Relaxed structures: Al0.125Ga0.875As0.625Sb0.375/In0.4375Al0.5625As on InP(001)

Each layer is strained to the substrate's lattice, and an alloy is one quasirandom cell.

A superlattice of the two layers (Al16As41Ga22In10Sb7), relaxed in r2SCAN:
96
Lattice="8.3226 0 0 0 8.3226 0 0 0 34.717" pbc="T T T"
Ga 8.318 0.011 0.748
Ga 8.317 4.155 0.745
Ga 4.164 4.18 0.825
Ga 4.163 8.306 0.824
As 6.267 8.319 2.147
As 2.053 0.012 2.17
As 2.053 4.152 2.17
As 6.268 4.167 2.151
Ga 6.257 2.077 3.522
Ga 1.986 6.245 3.535
Ga 6.322 6.248 3.494
Ga 2.068 2.08 3.584
As 4.202 2.082 4.938
As 8.288 2.079 4.949
Sb 4.183 6.243 5.003
As 8.285 6.242 4.963
Ga 8.243 0.007 6.336
Al 8.226 4.152 6.329
Ga 4.262 0.122 6.439
Al 4.275 4.027 6.451
Sb 2.055 0.042 7.878
As 6.287 0.036 7.856
Sb 2.049 4.117 7.873
As 6.291 4.122 7.864
Ga 6.255 6.244 9.212
Ga 6.351 2.077 9.322
Ga 2.081 6.239 9.379
Ga 1.955 2.082 9.499
Sb 4.192 2.079 10.864
As 8.274 2.081 10.9
Sb 4.207 6.242 10.87
Sb 8.286 6.243 10.888
Ga 4.183 0.009 12.443
Ga 8.296 0.105 12.379
Ga 8.295 4.057 12.383
Ga 4.184 4.151 12.445
As 2.066 0.033 13.768
As 6.254 0.041 13.809
As 2.068 4.127 13.773
As 6.252 4.12 13.815
Ga 2.01 6.245 15.106
Ga 6.313 6.246 15.107
Ga 2.11 2.077 15.216
Ga 6.21 2.077 15.253
As 0.007 2.077 16.537
As 8.316 6.244 16.5
Sb 4.171 6.252 16.628
As 4.152 2.07 16.702
Al 4.171 4.082 18.144
In 8.305 4.17 18.098
In 8.307 8.314 18.107
Al 4.173 0.077 18.187
As 6.14 4.142 19.627
As 2.175 4.236 19.558
As 2.159 8.249 19.598
As 6.161 0.019 19.667
Al 6.209 2.099 21.042
Al 2.128 6.224 21.004
Al 6.193 6.225 20.997
In 2.108 2.098 21.083
As 8.318 6.142 22.31
As 4.165 6.24 22.443
As 8.201 2.179 22.475
As 4.283 2.081 22.575
Al 4.19 4.197 23.869
Al 8.283 4.207 23.866
Al 4.195 8.287 23.871
In 8.282 8.276 23.877
As 2.087 4.168 25.174
As 6.223 4.279 25.29
As 2.191 8.322 25.268
As 6.121 8.213 25.386
In 2.146 2.109 26.817
In 6.185 2.107 26.814
In 2.143 6.219 26.822
Al 6.189 6.222 26.818
As 8.216 6.239 28.182
As 0.002 2.084 28.301
As 4.282 6.221 28.395
As 4.168 2.096 28.515
Al 4.198 4.196 29.843
In 8.277 4.201 29.819
Al 4.198 8.284 29.813
In 8.279 8.283 29.81
As 2.173 4.287 31.232
As 2.179 8.197 31.218
As 6.14 4.167 31.374
As 6.135 8.316 31.358
In 2.128 2.078 32.655
Al 6.198 2.078 32.724
Al 2.111 6.245 32.712
Al 6.21 6.245 32.742
As 8.248 2.079 34.095
As 0.009 6.246 34.066
As 4.15 6.244 34.141
As 4.238 2.081 34.213
